Relaxed surfaces of PtGaO4 (I41md)

Miller indices refer to the conventional cell with roughly a = 6.5 Å, c = 6.2 Å. A slab's termination, or an adsorbate's site, needn't be the most stable one. Unless it was free, the lattice is the bulk crystal's, which may come from another functional.

A (100) slab with H added as an adsorbate (Ga6HO24Pt6, net moment 4.2 μB), relaxed in RPBE with the first 22 atoms held:
37
Lattice="6.2674 0 0 0 6.5103 0 0 0 23.2634" pbc="T T F"
O 1.42 0 5.803
O 4.732 0 5.87
O 3.134 2.021 6.887
O 3.134 4.489 6.887
Ga 3.057 0 6.989
O 6.219 2.029 7.02
O 6.219 4.481 7.02
Pt 6.25 0 7.094
Pt 1.589 3.255 7.16
Ga 4.63 3.255 7.23
O 1.558 0 8.335
O 4.659 0 8.382
O 1.516 3.255 9.122
O 4.637 3.255 9.12
Ga 1.487 0 10.382
Pt 4.701 0 10.382
O 3.096 1.256 10.382
O 6.242 1.274 10.382
Pt 3.118 3.255 10.382
Ga 6.129 3.255 10.382
O 6.242 5.237 10.382
O 3.096 5.254 10.382
O 1.517 3.244 11.639
O 4.643 3.25 11.64
O 1.581 0.015 12.396
O 4.676 0.008 12.41
Ga 4.648 3.277 13.517
Pt 1.611 3.262 13.604
Pt 0.024 0.007 13.66
Ga 3.049 0.009 13.712
O 6.243 4.496 13.736
O 6.236 2.031 13.781
O 3.167 2.031 13.913
O 3.155 4.503 13.868
O 1.459 0.01 14.943
O 4.692 6.446 14.989
H 4.746 0.714 15.573

A (100) slab with H added as an adsorbate (Ga6HO24Pt6, net moment 4.3 μB), relaxed in RPBE with the first 22 atoms held:
37
Lattice="6.2674 0 0 0 6.5103 0 0 0 23.2634" pbc="T T F"
O 1.42 0 5.803
O 4.732 0 5.87
O 3.134 2.021 6.887
O 3.134 4.489 6.887
Ga 3.057 0 6.989
O 6.219 2.029 7.02
O 6.219 4.481 7.02
Pt 6.25 0 7.094
Pt 1.589 3.255 7.16
Ga 4.63 3.255 7.23
O 1.558 0 8.335
O 4.659 0 8.382
O 1.516 3.255 9.122
O 4.637 3.255 9.12
Ga 1.487 0 10.382
Pt 4.701 0 10.382
O 3.096 1.256 10.382
O 6.242 1.274 10.382
Pt 3.118 3.255 10.382
Ga 6.129 3.255 10.382
O 6.242 5.237 10.382
O 3.096 5.254 10.382
O 1.516 3.255 11.633
O 4.642 3.255 11.642
O 1.584 0 12.399
O 4.68 0 12.415
Ga 4.658 3.255 13.523
Pt 1.621 3.255 13.596
Pt 0.037 0 13.66
Ga 3.044 0 13.719
O 6.252 2.022 13.748
O 6.252 4.488 13.748
O 3.163 2.02 13.888
O 3.163 4.491 13.888
O 4.694 0 14.929
O 1.468 0 14.955
H 4.867 0 15.881

A (100) slab with N added as an adsorbate (Ga6NO24Pt6, net moment 4.3 μB), relaxed in RPBE with the first 22 atoms held:
37
Lattice="6.2674 0 0 0 6.5103 0 0 0 23.2634" pbc="T T F"
O 1.42 0 5.803
O 4.732 0 5.87
O 3.134 2.021 6.887
O 3.134 4.489 6.887
Ga 3.057 0 6.989
O 6.219 2.029 7.02
O 6.219 4.481 7.02
Pt 6.25 0 7.094
Pt 1.589 3.255 7.16
Ga 4.63 3.255 7.23
O 1.558 0 8.335
O 4.659 0 8.382
O 1.516 3.255 9.122
O 4.637 3.255 9.12
Ga 1.487 0 10.382
Pt 4.701 0 10.382
O 3.096 1.256 10.382
O 6.242 1.274 10.382
Pt 3.118 3.255 10.382
Ga 6.129 3.255 10.382
O 6.242 5.237 10.382
O 3.096 5.254 10.382
O 4.639 3.255 11.623
O 1.543 3.255 11.652
O 1.535 0 12.426
O 4.642 0 12.375
Ga 4.589 3.255 13.503
Pt 6.217 0 13.664
O 6.167 2.022 13.679
O 6.167 4.488 13.679
Ga 3.024 0 13.776
O 3.12 2.009 13.819
Pt 1.541 3.255 13.825
O 3.12 4.501 13.819
O 4.694 0 14.886
O 1.382 0 14.962
N 1.428 3.255 15.636

A (100) slab with N added as an adsorbate (Ga6NO24Pt6, net moment 3 μB), relaxed in RPBE with the first 22 atoms held:
37
Lattice="6.2674 0 0 0 6.5103 0 0 0 23.2634" pbc="T T F"
O 1.42 0 5.803
O 4.732 0 5.87
O 3.134 2.021 6.887
O 3.134 4.489 6.887
Ga 3.057 0 6.989
O 6.219 2.029 7.02
O 6.219 4.481 7.02
Pt 6.25 0 7.094
Pt 1.589 3.255 7.16
Ga 4.63 3.255 7.23
O 1.558 0 8.335
O 4.659 0 8.382
O 1.516 3.255 9.122
O 4.637 3.255 9.12
Ga 1.487 0 10.382
Pt 4.701 0 10.382
O 3.096 1.256 10.382
O 6.242 1.274 10.382
Pt 3.118 3.255 10.382
Ga 6.129 3.255 10.382
O 6.242 5.237 10.382
O 3.096 5.254 10.382
O 1.517 3.257 11.657
O 4.642 3.255 11.671
O 4.731 6.507 12.446
O 1.399 0.001 12.467
Ga 3.055 0.003 13.288
Ga 4.567 3.259 13.539
Pt 1.514 3.257 13.697
Pt 6.205 0.002 13.849
O 3.115 1.917 13.922
O 3.115 4.598 13.924
O 6.17 2.039 13.957
O 6.171 4.476 13.96
O 0.965 0.005 15.68
O 5.133 0.005 15.679
N 6.18 0.006 16.421
